Relaxed structures: F-43m GaP(110) on P63mc GaN(10-10)

4 cells of GaP(110) on 5 of GaN(10-10), with [001] along [0001]; the film is strained by +3.5% and −4.6% in the plane and +1.3% along its normal. The learned potential PET-MAD placed the film on the substrate, for up to three pairs of terminations. DFT then relaxed up to 6 Å on each side of the interface, with the rest of the substrate held and the rest of the film rigid, and the same atoms of each slab alone.

The interface (110 Ga, 70 N and 40 P atoms), relaxed in r2SCAN+rVV10:
220
Lattice="0 5.1828 0 -15.9118 0 0 0 0 50.4" pbc="T T F"
N -12.729 3.224 6.681
N -9.547 3.224 6.681
N -6.364 3.224 6.681
N -3.182 3.224 6.681
N 0 3.224 6.681
Ga -12.731 5.015 6.945
Ga -9.548 5.015 6.945
Ga -6.366 5.015 6.945
Ga -3.183 5.015 6.945
Ga -0.001 5.015 6.945
Ga -14.319 2.605 7.486
Ga -11.137 2.605 7.486
Ga -7.954 2.605 7.486
Ga -4.772 2.605 7.486
Ga -1.59 2.605 7.486
N -14.321 0.658 7.56
N -11.139 0.658 7.56
N -7.957 0.658 7.56
N -4.774 0.658 7.56
N -1.592 0.658 7.56
N -14.32 3.223 9.406
N -11.137 3.223 9.406
N -7.955 3.223 9.406
N -4.773 3.223 9.406
N -1.59 3.223 9.406
Ga -14.322 5.163 9.46
Ga -11.139 5.163 9.46
Ga -7.957 5.163 9.46
Ga -4.774 5.163 9.46
Ga -1.592 5.163 9.46
N -12.731 0.646 10.324
N -9.549 0.646 10.324
N -6.367 0.646 10.324
N -3.184 0.646 10.324
N -0.002 0.646 10.324
Ga -12.728 2.606 10.314
Ga -9.546 2.606 10.314
Ga -6.364 2.606 10.314
Ga -3.181 2.606 10.314
Ga 0.001 2.606 10.314
Ga -12.729 0 12.163
Ga -9.547 0 12.163
Ga -6.365 0 12.163
Ga -3.182 0 12.163
Ga 0 0 12.163
N -12.729 3.23 12.163
N -9.547 3.23 12.163
N -6.365 3.23 12.163
N -3.182 3.23 12.163
N 0 3.23 12.163
N -14.321 0.639 13.081
N -11.138 0.639 13.081
N -7.956 0.639 13.081
N -4.774 0.639 13.081
N -1.591 0.639 13.081
Ga -14.321 2.591 13.081
Ga -11.138 2.591 13.081
Ga -7.956 2.591 13.081
Ga -4.774 2.591 13.081
Ga -1.591 2.591 13.081
Ga -14.321 0 14.919
Ga -11.138 0 14.919
Ga -7.956 0 14.919
Ga -4.774 0 14.919
Ga -1.591 0 14.919
N -14.321 3.23 14.919
N -11.138 3.23 14.919
N -7.956 3.23 14.919
N -4.774 3.23 14.919
N -1.591 3.23 14.919
N -12.729 0.639 15.837
N -9.547 0.639 15.837
N -6.365 0.639 15.837
N -3.182 0.639 15.837
N 0 0.639 15.837
Ga -12.729 2.591 15.837
Ga -9.547 2.591 15.837
Ga -6.365 2.591 15.837
Ga -3.182 2.591 15.837
Ga 0 2.591 15.837
Ga -12.729 0 17.675
Ga -9.547 0 17.675
Ga -6.365 0 17.675
Ga -3.182 0 17.675
Ga 0 0 17.675
N -12.729 3.23 17.675
N -9.547 3.23 17.675
N -6.365 3.23 17.675
N -3.182 3.23 17.675
N 0 3.23 17.675
N -14.321 0.639 18.593
N -11.138 0.639 18.593
N -7.956 0.639 18.593
N -4.774 0.639 18.593
N -1.591 0.639 18.593
Ga -14.321 2.591 18.593
Ga -11.138 2.591 18.593
Ga -7.956 2.591 18.593
Ga -4.774 2.591 18.593
Ga -1.591 2.591 18.593
Ga -14.32 0.015 20.42
Ga -11.13 0.002 20.424
Ga -1.598 0.001 20.424
N -14.32 3.245 20.435
N -11.119 3.236 20.423
N -7.961 3.231 20.409
N -4.768 3.231 20.409
N -1.609 3.236 20.423
Ga -7.966 5.181 20.45
Ga -4.763 5.181 20.45
N -12.71 0.663 21.282
N -0.019 0.663 21.282
Ga -9.543 2.589 21.337
Ga -6.364 2.584 21.271
Ga -3.186 2.589 21.337
N -9.555 0.634 21.402
N -6.364 0.633 21.388
N -3.174 0.634 21.402
Ga -12.719 2.607 21.351
Ga -0.01 2.607 21.351
Ga -15.855 0.063 23.126
Ga -12.786 0.062 23.126
N -6.364 3.221 23.077
N -9.487 3.223 23.175
N -3.241 3.223 23.175
N -12.665 3.291 23.17
N -0.063 3.291 23.17
Ga -6.364 5.166 23.237
Ga -9.641 0 23.262
Ga -3.088 5.182 23.262
N -14.32 0.777 23.924
Ga -7.895 2.537 24.046
Ga -4.833 2.537 24.045
Ga -14.32 2.638 24.062
Ga -11.105 2.592 24.122
Ga -1.623 2.593 24.122
N -8 0.616 24.197
N -4.729 0.616 24.197
N -11.264 0.669 24.193
N -1.464 0.669 24.193
Ga -12.112 5.115 25.944
Ga -0.616 5.116 25.944
P -6.364 3.402 26.026
P -14.32 3.947 26.018
Ga -8.262 4.943 25.966
Ga -4.466 4.943 25.966
P -10.307 3.626 26.132
P -2.421 3.627 26.132
P -12.337 1.177 27.923
P -0.39 1.177 27.923
Ga -14.319 2.517 27.869
P -8.342 1.02 27.96
P -4.385 1.02 27.959
Ga -10.319 2.348 28.046
Ga -2.408 2.348 28.046
Ga -6.364 2.283 28.055
P -14.319 3.683 29.908
P -10.347 3.689 29.942
P -6.364 3.658 29.932
P -2.381 3.689 29.942
Ga -8.353 4.921 29.928
Ga -4.374 4.922 29.928
Ga -12.35 4.984 29.864
Ga -0.377 4.984 29.864
P -12.33 1.079 31.855
P -8.352 1.079 31.855
P -4.375 1.079 31.855
P -0.397 1.079 31.855
Ga -14.32 2.359 31.856
Ga -10.342 2.359 31.856
Ga -6.364 2.359 31.856
Ga -2.386 2.359 31.856
P -14.319 3.67 33.801
P -10.341 3.67 33.801
P -6.364 3.67 33.801
P -2.385 3.67 33.801
Ga -12.331 4.95 33.801
Ga -8.353 4.95 33.801
Ga -4.375 4.95 33.801
Ga -0.397 4.95 33.801
P -12.33 1.079 35.747
P -8.352 1.079 35.747
P -4.375 1.079 35.747
P -0.397 1.079 35.747
Ga -14.32 2.359 35.747
Ga -10.342 2.359 35.747
Ga -6.364 2.359 35.747
Ga -2.386 2.359 35.747
P -14.319 3.67 37.693
P -10.341 3.67 37.693
P -6.364 3.67 37.693
P -2.385 3.67 37.693
Ga -12.331 4.95 37.693
Ga -8.353 4.95 37.693
Ga -4.375 4.95 37.693
Ga -0.397 4.95 37.693
Ga -14.319 2.342 39.612
Ga -10.341 2.342 39.612
Ga -6.363 2.342 39.612
Ga -2.385 2.342 39.612
P -12.331 1.057 39.652
P -8.353 1.057 39.652
P -4.375 1.057 39.652
P -0.398 1.057 39.652
P -14.32 3.669 41.558
P -10.342 3.669 41.558
P -6.364 3.669 41.558
P -2.386 3.669 41.558
Ga -12.33 4.953 41.651
Ga -8.352 4.953 41.651
Ga -4.374 4.953 41.651
Ga -0.396 4.953 41.651
Ga -14.324 1.99 43.158
Ga -10.346 1.99 43.158
Ga -6.368 1.99 43.158
Ga -2.39 1.99 43.158
P -12.335 0.896 43.741
P -8.357 0.896 43.741
P -4.379 0.896 43.741
P -0.401 0.896 43.741

The strained slab of F-43m GaP(110) alone (40 Ga and 40 P atoms), relaxed in r2SCAN+rVV10:
80
Lattice="0 5.1828 0 -15.9118 0 0 0 0 32" pbc="T T F"
P -14.324 3.495 7.033
P -10.346 3.496 7.034
P -6.368 3.498 7.035
P -2.389 3.496 7.034
Ga -12.335 4.588 7.614
Ga -8.357 4.588 7.613
Ga -4.378 4.588 7.614
Ga -0.4 4.588 7.614
Ga -14.319 2.371 9.122
Ga -10.341 2.371 9.122
Ga -6.363 2.371 9.123
Ga -2.385 2.371 9.122
P -12.331 1.087 9.213
P -8.353 1.086 9.213
P -4.375 1.086 9.213
P -0.397 1.087 9.212
P -14.319 3.658 11.121
P -10.341 3.658 11.121
P -6.363 3.659 11.122
P -2.385 3.658 11.121
Ga -12.329 4.945 11.161
Ga -8.351 4.945 11.161
Ga -4.373 4.945 11.161
Ga -0.395 4.945 11.16
P -12.329 1.089 13.081
P -8.351 1.089 13.081
P -4.373 1.089 13.081
P -0.395 1.089 13.081
Ga -14.319 2.369 13.082
Ga -10.341 2.369 13.082
Ga -6.363 2.369 13.082
Ga -2.385 2.369 13.082
P -14.318 3.681 15.027
P -10.34 3.681 15.027
P -6.362 3.681 15.027
P -2.384 3.681 15.027
Ga -12.33 4.961 15.027
Ga -8.352 4.961 15.027
Ga -4.374 4.961 15.027
Ga -0.396 4.961 15.027
P -12.329 1.089 16.973
P -8.351 1.089 16.973
P -4.373 1.089 16.973
P -0.395 1.089 16.973
Ga -14.319 2.369 16.973
Ga -10.341 2.369 16.973
Ga -6.363 2.369 16.973
Ga -2.385 2.369 16.973
P -14.318 3.681 18.919
P -10.34 3.681 18.919
P -6.362 3.681 18.919
P -2.384 3.681 18.919
Ga -12.33 4.961 18.919
Ga -8.352 4.961 18.919
Ga -4.374 4.961 18.919
Ga -0.396 4.961 18.919
Ga -14.318 2.353 20.838
Ga -10.34 2.353 20.838
Ga -6.362 2.353 20.838
Ga -2.384 2.353 20.838
P -12.33 1.067 20.878
P -8.352 1.067 20.878
P -4.374 1.067 20.878
P -0.396 1.067 20.878
P -14.319 3.679 22.784
P -10.341 3.679 22.784
P -6.363 3.679 22.784
P -2.385 3.679 22.784
Ga -12.329 4.963 22.877
Ga -8.351 4.963 22.877
Ga -4.373 4.963 22.877
Ga -0.395 4.963 22.877
Ga -14.323 2 24.384
Ga -10.345 2 24.384
Ga -6.367 2 24.384
Ga -2.389 2 24.384
P -12.334 0.907 24.967
P -8.356 0.907 24.967
P -4.378 0.907 24.967
P -0.4 0.907 24.967
